Relaxed surfaces of Gd3Pd5 (Cmcm)

Miller indices refer to the conventional cell with roughly a = 9.1 Å, b = 7.1 Å, c = 9.6 Å. A slab's termination, or an adsorbate's site, needn't be the most stable one. Unless it was free, the lattice is the bulk crystal's, which may come from another functional.

A (111) slab (18 Gd and 30 Pd atoms, net moment 42.4 μB), relaxed in PBEsol:
48
Lattice="5.7681 0 0 1.4238 11.1303 0 0 0 28.5562" pbc="T T F"
Pd 6.393 7.253 7.803
Gd 0.677 2.387 8.035
Pd 5.007 4.934 8.138
Pd 2.04 4.896 8.319
Pd 3.484 1.551 8.379
Gd 3.49 7.494 8.41
Pd 3.298 10.436 8.517
Gd 6.276 10.007 8.623
Gd 3.765 3.734 10.202
Gd 6.4 6.379 10.424
Pd 5.219 1.105 10.509
Pd 1.018 3.414 10.652
Pd 2.176 8.981 10.746
Pd 4.933 8.916 10.806
Gd 2.243 0.558 10.91
Pd 3.489 6.503 11.157
Pd 5.125 4.614 12.567
Pd 3.718 2.175 12.811
Gd 6.481 10.491 12.826
Pd 0.654 2.076 12.985
Pd 1.81 7.585 13.12
Pd 3.544 9.788 13.124
Gd 2.189 4.689 13.29
Gd 4.869 7.278 13.635
Gd 2.396 0.947 14.921
Gd 5.076 3.536 15.266
Pd 5.455 0.64 15.436
Pd 5.145 9.567 15.432
Pd 0.842 6.149 15.571
Pd 3.547 6.05 15.746
Gd 2.207 8.864 15.73
Pd 2.14 3.611 15.989
Pd 3.776 1.722 17.399
Gd 5.022 7.667 17.646
Pd 3.755 10.439 17.75
Pd 6.512 10.374 17.811
Pd 6.246 4.811 17.904
Pd 2.046 7.12 18.048
Gd 0.865 1.846 18.132
Gd 3.5 4.491 18.355
Gd 2.412 9.349 19.933
Pd 5.39 8.919 20.039
Gd 3.775 0.731 20.146
Pd 5.224 3.329 20.237
Pd 3.781 6.674 20.177
Pd 2.258 3.291 20.418
Gd 0.82 5.838 20.521
Pd 0.872 0.972 20.753

A (113) slab (24 Gd and 40 Pd atoms, net moment 56.7 μB), relaxed in PBEsol:
64
Lattice="5.7681 0 0 -1.4967 19.3349 0 0 0 25.46" pbc="T T F"
Pd 5.127 1.58 8.044
Gd 2.046 6.406 7.955
Gd 1.883 10.36 8.145
Gd 0.623 15.511 8.118
Pd 2.1 1.342 8.232
Pd 3.577 16.045 8.199
Pd 4.705 10.677 8.258
Pd 0.815 3.857 8.516
Pd 4.886 6.096 8.54
Gd 2.505 18.583 8.763
Pd 0.607 12.81 9.049
Gd 3.538 13.451 9.182
Pd -0.249 18.065 9.246
Gd 3.574 3.476 9.374
Pd 0.527 8.326 9.352
Pd 3.546 8.392 9.366
Pd 2.14 15.882 10.518
Gd 0.657 1.439 10.56
Pd -0.857 15.715 10.635
Pd 3.134 6.004 10.714
Pd 2.236 11.313 10.801
Gd 0.434 5.384 10.931
Gd -0.711 10.639 10.915
Pd 3.482 1.045 11.029
Pd 3.617 18.109 11.363
Pd 4.946 7.865 11.826
Gd 0.907 13.79 11.809
Gd 2.094 8.598 11.86
Pd 3.902 13.268 12.045
Pd 2.232 3.478 12.083
Gd 0.704 17.834 12.09
Pd 4.886 3.271 12.165
Pd 0.882 11.103 13.295
Pd 1.866 1.106 13.415
Pd 3.537 10.896 13.377
Gd 3.567 15.874 13.37
Gd 3.674 5.776 13.6
Pd 0.823 6.509 13.634
Gd 4.861 0.584 13.651
Pd 0.655 15.599 14.097
Pd 2.287 13.329 14.431
Gd 0.711 3.735 14.546
Gd -0.434 8.99 14.529
Pd 3.532 3.061 14.659
Pd 2.634 8.37 14.746
Pd -0.64 17.994 14.825
Gd -0.657 12.935 14.9
Pd 2.131 17.827 14.942
Pd 2.222 5.982 16.094
Pd 5.241 6.048 16.108
Gd 2.194 10.898 16.086
Pd 4.521 15.644 16.214
Gd 2.23 0.923 16.278
Pd 5.161 1.564 16.411
Gd 1.766 15.126 16.697
Pd 0.882 8.278 16.921
Pd 4.953 10.517 16.944
Pd 1.063 3.697 17.202
Pd 3.669 13.032 17.228
Gd 3.885 4.014 17.315
Pd 0.695 17.664 17.261
Gd 3.648 18.198 17.342
Pd 0.641 12.794 17.416
Gd 3.723 7.968 17.505

A (110) slab (12 Gd and 20 Pd atoms, net moment 28.3 μB), relaxed in PBEsol:
32
Lattice="5.7681 0 0 0 9.6249 0 0 0 26.4817" pbc="T T F"
Pd 2.165 2.406 8.213
Gd 5.061 2.406 8.32
Pd 5.092 5.267 8.849
Pd 5.092 9.17 8.849
Gd 2.182 4.959 9.278
Gd 2.182 9.479 9.278
Pd 3.717 7.219 10.204
Pd 0.679 7.219 10.317
Pd 0.835 2.406 10.651
Pd 3.588 2.406 10.679
Gd 5.062 0.047 11.57
Gd 5.062 4.766 11.57
Pd 2.149 0.456 12.156
Pd 2.149 4.356 12.156
Gd 2.343 7.219 12.609
Pd 5.359 7.219 13.133
Pd 0.482 2.406 13.348
Gd 3.498 2.406 13.873
Pd 3.692 5.269 14.325
Pd 3.692 9.169 14.325
Gd 0.779 4.859 14.912
Gd 0.779 9.578 14.912
Pd 2.253 7.219 15.803
Pd 5.006 7.219 15.831
Pd 5.162 2.406 16.165
Pd 2.124 2.406 16.278
Gd 3.659 0.146 17.204
Gd 3.659 4.666 17.204
Pd 0.749 0.455 17.632
Pd 0.749 4.358 17.632
Gd 0.78 7.219 18.161
Pd 3.676 7.219 18.269

A (312) slab (30 Gd and 50 Pd atoms, net moment 70.9 μB), relaxed in PBEsol:
80
Lattice="11.221 0 0 1.5013 11.4565 0 0 0 26.8915" pbc="T T F"
Gd 9.415 3.001 7.766
Pd 10.3 9.569 7.923
Pd 11.585 4.812 8.157
Gd 1.537 11.114 8.403
Gd 6.407 5.647 8.451
Pd 7.604 10.431 8.52
Pd 9.151 5.822 8.664
Pd 2.909 0.789 8.848
Pd 8.436 0.629 8.878
Gd 12.066 7.551 8.917
Pd 5.815 8.364 8.85
Gd 5.73 1.664 8.976
Pd 3.687 6.628 8.959
Pd 0.422 2.268 9.293
Gd 2.785 3.899 9.318
Pd 3.31 9.278 9.465
Pd 7.887 3.335 9.957
Gd 8.608 8.265 9.995
Pd 10.979 10.007 10.484
Pd 5.307 4.195 10.653
Gd 10.59 4.752 10.806
Gd 5.656 10.507 10.762
Pd 1.368 0.308 11.034
Pd 8.464 11.207 11.037
Pd 7.639 5.785 11.115
Pd 2.09 5.998 11.136
Pd 3.735 1.934 11.214
Gd 9.758 1.311 11.328
Gd 4.967 7.045 11.36
Pd 10.953 7.498 11.697
Pd 1.219 2.889 11.93
Gd 2.046 9.225 11.958
Gd 6.328 2.023 12.521
Pd 7.256 8.462 12.471
Pd 8.665 3.691 12.72
Gd 3.462 4.221 13.163
Gd 9.852 9.965 13.238
Pd 6.234 4.996 13.308
Pd 4.67 9.346 13.268
Pd 11.925 5.45 13.408
Pd 6.95 10.972 13.484
Pd 2.984 7.076 13.624
Pd 12.641 11.425 13.584
Gd 2.691 0.744 13.728
Gd 9.023 6.457 13.653
Pd 8.708 1.275 14.171
Gd 11.046 2.942 14.37
Pd 11.619 7.96 14.42
Gd 5.608 7.197 14.933
Pd 4.933 2.076 14.961
Pd 7.922 8.924 15.194
Gd 2.687 9.377 15.532
Gd 7.616 3.655 15.563
Pd 2.418 3.031 15.677
Pd 5.564 10.423 15.756
Pd 11.236 10.637 15.777
Pd 4.785 4.657 15.858
Pd 10.411 5.215 15.855
Gd 6.784 0.214 16.086
Gd 1.998 5.915 16.129
Pd 0.846 0.771 16.238
Pd 7.896 6.415 16.407
Pd 9.487 1.63 16.934
Gd 10.267 8.157 16.897
Pd 4.344 7.144 17.426
Gd 3.368 1.067 17.573
Pd 5.731 2.697 17.598
Gd 11.644 3.301 17.916
Pd 3.966 9.794 17.933
Pd 3.244 4.176 18.044
Pd 8.938 4.337 18.014
Pd 1.839 8.058 18.042
Gd 6.809 8.871 17.975
Pd 9.724 10.6 18.227
Pd 11.271 5.991 18.372
Gd 12.468 10.775 18.441
Gd 6.117 5.308 18.488
Pd 5.788 0.154 18.734
Pd 8.575 6.853 18.968
Gd 7.959 1.965 19.126

A (112) slab (18 Gd and 30 Pd atoms, net moment 42.4 μB), relaxed in PBEsol:
48
Lattice="5.7681 0 0 2.8477 14.7518 0 0 0 26.2704" pbc="T T F"
Gd 7.651 11.73 8.11
Pd 4.676 12.057 8.113
Gd 0.703 0.34 8.57
Gd 2.046 7.753 8.602
Pd 6.339 14.255 8.61
Pd 4.904 7.493 9.217
Pd 5.08 2.804 9.352
Pd 2.108 2.711 9.474
Pd 6.529 5.206 9.581
Pd 3.559 9.941 9.6
Pd 6.294 9.877 9.602
Gd 3.588 5.05 10.436
Pd 8.042 13.145 10.519
Gd 5.068 12.457 10.721
Gd 3.8 0.983 10.985
Pd 1.097 0.454 11.374
Pd 3.154 7.824 11.36
Gd 6.21 7.285 11.683
Gd 0.699 3.317 11.927
Gd 2.103 10.629 12.012
Pd 4.945 9.89 12.117
Pd 3.509 3.156 12.754
Pd 6.598 13.377 12.993
Pd 2.256 5.666 13.13
Pd 3.512 13.174 13.14
Pd 4.938 5.463 13.277
Pd 5.18 0.931 13.516
Pd 6.592 8.95 14.154
Gd 2.222 0.771 14.343
Gd 3.665 8.211 14.258
Gd 5.327 11.555 14.587
Pd 1.824 3.634 14.897
Pd 2.615 11.015 14.911
Gd 4.889 3.105 15.286
Gd 6.468 6.383 15.549
Pd 3.494 5.695 15.752
Gd 7.949 13.789 15.834
Pd 2.209 8.899 16.67
Pd 5.243 8.962 16.668
Pd 5.007 13.633 16.689
Pd 0.812 1.377 16.796
Pd 3.609 1.283 16.918
Pd 6.632 11.346 17.053
Gd 2.218 3.748 17.7
Pd 5.197 4.584 17.66
Gd 3.722 11.087 17.668
Pd 6.86 6.782 18.157
Gd 3.885 7.109 18.161

A (111) slab (18 Gd and 30 Pd atoms, net moment 42.6 μB), relaxed in PBEsol:
48
Lattice="5.7681 0 0 1.4238 11.1303 0 0 0 28.6449" pbc="T T F"
Gd 4.662 3.14 7.881
Pd 4.849 0.195 8.014
Gd 6.541 6.5 8.166
Gd 1.971 0.437 8.389
Pd 1.747 3.599 8.387
Pd 4.943 8.867 8.624
Pd 2.054 8.97 8.572
Pd 3.566 6.309 8.786
Pd 5.304 4.572 10.121
Pd 3.613 2.059 10.216
Pd 0.614 2.001 10.409
Gd 6.372 10.489 10.574
Pd 1.878 7.485 10.822
Pd 3.45 9.856 10.812
Gd 2.354 4.633 10.91
Gd 4.861 7.305 11.217
Gd 2.32 1.041 12.509
Gd 5.13 3.524 12.848
Pd 5.436 0.635 13.127
Pd 5.079 9.593 13.094
Pd 0.865 6.129 13.175
Pd 3.631 6.025 13.35
Gd 2.183 8.87 13.381
Pd 2.158 3.678 13.683
Pd 3.683 1.74 14.962
Gd 5.082 7.678 15.264
Pd 3.634 10.523 15.295
Pd 6.174 4.783 15.518
Pd 6.399 10.419 15.47
Pd 2.186 6.955 15.551
Gd 0.711 1.893 15.797
Gd 3.521 4.377 16.136
Gd 2.404 9.243 17.428
Gd 3.487 0.784 17.735
Pd 3.815 6.692 17.833
Pd 5.387 9.063 17.823
Gd 0.893 6.06 18.071
Pd 5.227 3.416 18.236
Pd 2.228 3.359 18.429
Pd 0.537 0.846 18.524
Pd 3.699 10.239 19.859
Pd 2.322 7.681 20.021
Pd 5.211 7.579 20.073
Pd 4.094 1.819 20.258
Gd 3.87 4.981 20.256
Gd 6.492 10.048 20.479
Pd 0.992 5.223 20.631
Gd 1.179 2.278 20.764

A (310) slab (24 Gd and 40 Pd atoms, net moment 56.8 μB), relaxed in PBEsol:
64
Lattice="9.6249 0 0 0 11.5545 0 0 0 26.4133" pbc="T T F"
Pd 7.219 2.537 8.01
Pd 2.406 8.403 8.437
Gd 7.219 5.557 8.533
Pd 7.219 11.145 8.719
Gd 0.036 1.168 8.776
Gd 4.776 1.168 8.776
Pd 0.38 6.345 8.769
Pd 4.432 6.345 8.769
Gd 5.015 9.086 9.24
Gd 9.422 9.086 9.24
Gd 2.406 4.281 9.258
Pd 2.406 10.919 9.253
Pd 5.275 3.821 9.646
Pd 9.162 3.821 9.646
Pd 2.406 1.76 10.53
Pd 2.406 6.861 10.536
Pd 7.219 7.661 10.455
Pd 7.219 1.971 10.551
Pd 0.454 11.339 11.221
Pd 4.358 11.339 11.221
Gd 7.219 10.923 11.459
Pd 7.219 4.43 11.637
Gd 4.892 6.094 11.556
Gd 9.545 6.094 11.556
Gd 2.406 9.269 11.902
Pd 2.406 4.287 12.057
Gd 0.051 2.553 12.194
Gd 4.761 2.553 12.194
Pd 5.347 8.899 12.221
Pd 9.09 8.899 12.221
Pd 2.406 0.651 13.063
Pd 7.219 6.966 13.108
Pd 2.406 6.721 13.305
Pd 7.219 1.482 13.35
Pd 0.535 4.788 14.192
Pd 4.278 4.788 14.192
Gd 4.864 11.134 14.219
Gd 9.574 11.134 14.219
Pd 7.219 9.399 14.356
Gd 7.219 4.418 14.512
Pd 2.406 9.257 14.777
Gd 0.08 7.592 14.857
Gd 4.733 7.592 14.857
Gd 2.406 2.764 14.954
Pd 5.267 2.348 15.192
Pd 9.171 2.348 15.192
Pd 2.406 0.162 15.863
Pd 7.219 0.373 15.883
Pd 7.219 6.826 15.877
Pd 2.406 6.026 15.958
Pd 0.463 9.866 16.767
Pd 4.35 9.866 16.767
Pd 7.219 2.767 17.16
Gd 0.203 4.601 17.174
Gd 4.61 4.601 17.174
Gd 7.219 9.406 17.155
Gd 4.849 0.965 17.637
Gd 9.589 0.965 17.637
Pd 5.193 7.342 17.644
Pd 9.245 7.342 17.644
Pd 2.406 2.542 17.695
Gd 2.406 8.13 17.88
Pd 7.219 5.284 17.977
Pd 2.406 11.149 18.403

A (001) slab (12 Gd and 20 Pd atoms, net moment 28.5 μB), relaxed in PBEsol with the first 16 atoms held:
32
Lattice="5.7681 0 0 -1.4238 5.5896 0 0 0 32.6958" pbc="T T F"
Pd 3.536 4.549 12.502
Gd 3.629 1.663 12.975
Gd 0.716 3.927 12.975
Pd 0.808 1.04 13.447
Pd 5.103 2.452 15.381
Pd 2.072 2.666 15.381
Gd 3.814 4.907 15.381
Pd 1.117 5.551 15.381
Pd 0.808 1.04 17.315
Gd 3.629 1.663 17.787
Gd 0.716 3.927 17.787
Pd 3.536 4.549 18.259
Pd 3.228 0.039 20.193
Gd 0.531 0.683 20.193
Pd 2.272 2.923 20.193
Pd -0.759 3.137 20.193
Pd 0.814 1.048 7.802
Gd 3.627 1.669 8.26
Gd 0.722 3.927 8.26
Pd 3.512 4.518 8.577
Pd 3.239 0.032 10.548
Gd 0.524 0.674 10.546
Pd -0.768 3.147 10.548
Pd 2.271 2.922 10.581
Pd 3.536 4.55 22.251
Gd 3.668 1.682 22.562
Gd 0.724 3.97 22.562
Pd 0.816 1.05 23.062
Pd 2.188 2.816 24.72
Pd 2.715 0.016 24.792
Pd -0.654 2.635 24.792
Gd 3.976 5.116 25.131

A (011) slab (24 Gd and 40 Pd atoms, net moment 56.8 μB), relaxed in PBEsol:
64
Lattice="9.1087 0 0 0 11.9481 0 0 0 26.6164" pbc="T T F"
Pd 0 0.04 7.734
Pd 4.554 9.703 8.085
Gd 0 9.206 8.295
Pd 4.554 6.96 8.5
Gd 2.016 5.682 9.039
Gd 7.092 5.682 9.039
Gd 2.673 11.674 8.966
Gd 6.436 11.674 8.966
Pd 2.557 2.751 9.082
Pd 6.552 2.751 9.082
Pd 2.453 8.562 9.358
Pd 6.656 8.562 9.358
Gd 0 2.125 9.667
Pd 4.554 4.452 9.735
Pd 0 11.139 10.34
Pd 4.554 1.523 10.366
Pd 0 7.477 10.465
Pd 4.554 10.074 10.694
Pd 0 4.693 10.89
Gd 4.554 7.125 11.209
Pd 2.057 0.651 11.615
Pd 7.052 0.651 11.615
Gd 2.732 3.52 11.858
Gd 6.377 3.52 11.858
Gd 1.838 9.573 11.942
Gd 7.27 9.573 11.942
Pd 2.013 6.368 11.957
Pd 7.096 6.368 11.957
Pd 0 2.35 12.528
Gd 4.554 0.097 12.783
Pd 0 11.589 13.145
Pd 0 7.766 13.302
Pd 4.554 9.202 13.315
Pd 4.554 5.38 13.472
Gd 0 4.923 13.833
Pd 4.554 2.67 14.088
Gd 2.716 7.396 14.675
Gd 6.393 7.396 14.675
Pd 2.541 10.601 14.659
Pd 6.567 10.601 14.659
Gd 1.823 1.501 14.758
Gd 7.286 1.501 14.758
Pd 2.498 4.37 15.001
Pd 6.611 4.37 15.001
Gd 0 9.843 15.407
Pd 4.554 0.327 15.726
Pd 0 6.894 15.922
Pd 4.554 9.491 16.152
Pd 0 3.497 16.251
Pd 4.554 5.83 16.276
Pd 0 0.569 16.881
Gd 4.554 2.896 16.95
Pd 2.102 8.406 17.258
Pd 7.007 8.406 17.258
Pd 1.998 2.27 17.534
Pd 7.111 2.27 17.534
Gd 2.538 11.286 17.578
Gd 6.571 11.286 17.578
Gd 1.882 5.295 17.65
Gd 7.227 5.295 17.65
Pd 0 10.008 18.116
Gd 4.554 7.763 18.321
Pd 0 7.266 18.532
Pd 4.554 4.981 18.882

A (221) slab (24 Gd and 40 Pd atoms, net moment 56.6 μB), relaxed in PBEsol with the first 24 atoms held:
64
Lattice="5.7681 0 0 1.4238 20.045 0 0 0 27.3833" pbc="T T F"
Pd 0.648 4.63 11.555
Pd 1.117 14.628 11.641
Gd 5.06 1.968 12.095
Pd 5.153 12.469 12.138
Pd 2.112 1.341 12.561
Gd 2.205 11.842 12.604
Pd 0.848 9.18 13.144
Pd 1.804 19.228 13.058
Pd 5.153 16.184 13.217
Pd 3.585 9.12 13.35
Gd 5.06 6.589 13.437
Gd 2.39 4.005 13.707
Gd 4.875 19.048 13.676
Gd 2.205 16.464 13.946
Pd 3.68 13.933 14.034
Pd 2.112 6.869 14.166
Pd 6.417 13.873 14.239
Pd 5.461 3.826 14.325
Pd 3.729 1.668 14.822
Gd 5.06 11.211 14.779
Pd 2.112 10.584 15.245
Gd 0.781 1.041 15.288
Pd 6.148 8.426 15.742
Pd 6.616 18.423 15.828
Pd 6.514 17.638 8.014
Pd 2.167 0.559 8.189
Gd 5.051 0.493 8.287
Gd 3.601 17.866 8.536
Pd 5.108 15.41 8.817
Pd 2.105 15.385 8.998
Gd 6.456 12.915 9.388
Pd 5.082 3.108 9.599
Gd 2.171 2.723 9.926
Pd 3.481 12.269 9.925
Pd 1.898 10.087 10.543
Pd 2.255 19.982 10.52
Pd 5.017 19.964 10.587
Pd 5.048 6.914 10.683
Gd 6.472 17.396 10.748
Gd 4.889 9.784 10.956
Gd 3.819 14.834 11.118
Gd 2.133 7.219 11.205
Pd 3.669 4.692 11.367
Pd 3.551 17.708 11.455
Pd 3.713 5.345 15.929
Pd 3.596 18.361 16.017
Gd 5.132 15.834 16.179
Gd 3.446 8.219 16.265
Gd 2.376 13.269 16.427
Gd 0.792 5.657 16.636
Pd 2.216 16.14 16.7
Pd 2.248 3.089 16.796
Pd 5.367 12.967 16.841
Pd 5.01 3.071 16.863
Gd 3.67 0.285 17.458
Pd 3.784 10.784 17.458
Pd 2.183 19.945 17.784
Gd 0.809 10.139 17.996
Pd 5.159 7.668 18.385
Pd 2.157 7.644 18.567
Gd 3.664 5.187 18.847
Gd 0.79 2.515 19.096
Pd 3.674 2.45 19.194
Pd 0.751 5.416 19.369

A (130) slab (30 Gd and 50 Pd atoms, net moment 71.1 μB), relaxed in PBEsol:
80
Lattice="9.6249 0 0 0 14.1141 0 0 0 26.21" pbc="T T F"
Pd 2.406 5.305 8
Gd 0.017 0.898 8.147
Gd 4.796 0.898 8.147
Gd 2.406 11.886 8.28
Pd 0.486 7.312 8.48
Pd 4.327 7.312 8.48
Pd 7.219 2.662 8.608
Pd 7.219 10.118 8.586
Pd 2.406 2.593 8.722
Gd 7.219 7.369 8.747
Pd 5.269 12.204 8.706
Pd 9.169 12.204 8.706
Gd 0.017 4.442 9.032
Gd 4.796 4.442 9.032
Pd 2.406 9.241 8.997
Pd 7.219 14.023 9.369
Pd 2.406 0.087 9.826
Gd 4.873 9.702 10.233
Gd 9.565 9.702 10.233
Gd 2.406 6.749 10.545
Pd 7.219 4.73 10.604
Pd 0.454 2.051 10.665
Pd 4.358 2.051 10.665
Pd 7.219 11.631 10.75
Pd 5.344 6.727 10.929
Pd 9.094 6.727 10.929
Pd 2.406 11.405 10.976
Pd 2.406 4.03 11.076
Gd 7.219 1.973 11.235
Gd 0.028 13.242 11.275
Gd 4.785 13.242 11.275
Pd 7.219 8.679 11.628
Pd 2.406 8.976 12.19
Gd 4.828 4.365 12.689
Gd 9.609 4.365 12.689
Gd 2.406 1.501 12.772
Pd 7.219 6.225 12.919
Pd 0.429 10.865 12.919
Pd 4.383 10.865 12.919
Pd 7.219 13.542 12.94
Pd 5.242 1.444 13.291
Pd 9.196 1.444 13.291
Pd 2.406 6.084 13.291
Pd 2.406 12.881 13.27
Gd 7.219 10.808 13.438
Gd 0.016 7.944 13.521
Gd 4.796 7.944 13.521
Pd 7.219 3.333 14.02
Pd 2.406 3.63 14.582
Gd 4.84 13.181 14.935
Gd 9.597 13.181 14.935
Gd 2.406 10.336 14.975
Pd 7.219 8.279 15.134
Pd 7.219 0.904 15.234
Pd 0.531 5.582 15.281
Pd 4.281 5.582 15.281
Pd 2.406 0.678 15.46
Pd 5.267 10.257 15.545
Pd 9.171 10.257 15.545
Pd 2.406 7.579 15.606
Gd 7.219 5.56 15.665
Gd 0.06 2.606 15.977
Gd 4.752 2.606 15.977
Pd 7.219 12.222 16.384
Pd 2.406 12.4 16.841
Pd 7.219 3.068 17.213
Gd 4.829 7.867 17.178
Gd 9.608 7.867 17.178
Pd 0.456 0.105 17.504
Pd 4.356 0.105 17.504
Gd 2.406 4.94 17.463
Pd 7.219 9.716 17.488
Pd 2.406 2.191 17.624
Pd 2.406 9.647 17.602
Pd 5.298 4.997 17.73
Pd 9.139 4.997 17.73
Gd 7.219 0.423 17.93
Gd 4.829 11.411 18.063
Gd 9.608 11.411 18.063
Pd 7.219 7.004 18.21

A (100) slab (18 Gd and 30 Pd atoms, net moment 43 μB), relaxed in PBEsol with the first 16 atoms held:
48
Lattice="7.0793 0 0 0 9.6249 0 0 0 27.1982" pbc="T T F"
Gd 3.54 0 12.244
Gd 3.54 4.812 12.244
Pd 5.551 2.406 12.429
Pd 1.528 7.219 12.429
Pd 2.011 2.406 12.924
Pd 5.068 7.219 12.924
Gd 0 0 13.109
Gd 0 4.812 13.109
Pd 2.222 0.472 14.954
Pd 0.163 2.406 14.954
Gd 4.404 2.406 14.954
Pd 2.222 4.34 14.954
Pd 4.857 5.285 14.954
Gd 2.675 7.219 14.954
Pd 6.916 7.219 14.954
Pd 4.857 9.153 14.954
Gd 0 0 7.776
Gd 0 4.812 7.776
Pd 1.847 2.406 7.941
Pd 5.232 7.219 7.941
Pd 5.562 2.406 8.405
Pd 1.518 7.219 8.405
Gd 3.54 0 8.567
Gd 3.54 4.812 8.567
Pd 5.735 0.441 10.378
Gd 0.821 2.406 10.416
Pd 3.683 2.406 10.413
Pd 5.735 4.371 10.378
Pd 1.345 5.254 10.378
Pd 3.396 7.219 10.413
Gd 6.259 7.219 10.416
Pd 1.345 9.184 10.378
Gd 0 0 16.84
Gd 0 4.812 16.84
Pd 1.883 2.406 17.022
Pd 5.196 7.219 17.022
Pd 5.713 2.406 17.39
Pd 1.367 7.219 17.39
Gd 3.54 0 17.688
Gd 3.54 4.812 17.688
Pd 3.701 2.406 19.171
Pd 3.378 7.219 19.171
Pd 5.817 0.562 19.395
Pd 5.817 4.251 19.395
Pd 1.262 5.374 19.395
Pd 1.262 9.063 19.395
Gd 0.906 2.406 19.642
Gd 6.173 7.219 19.642
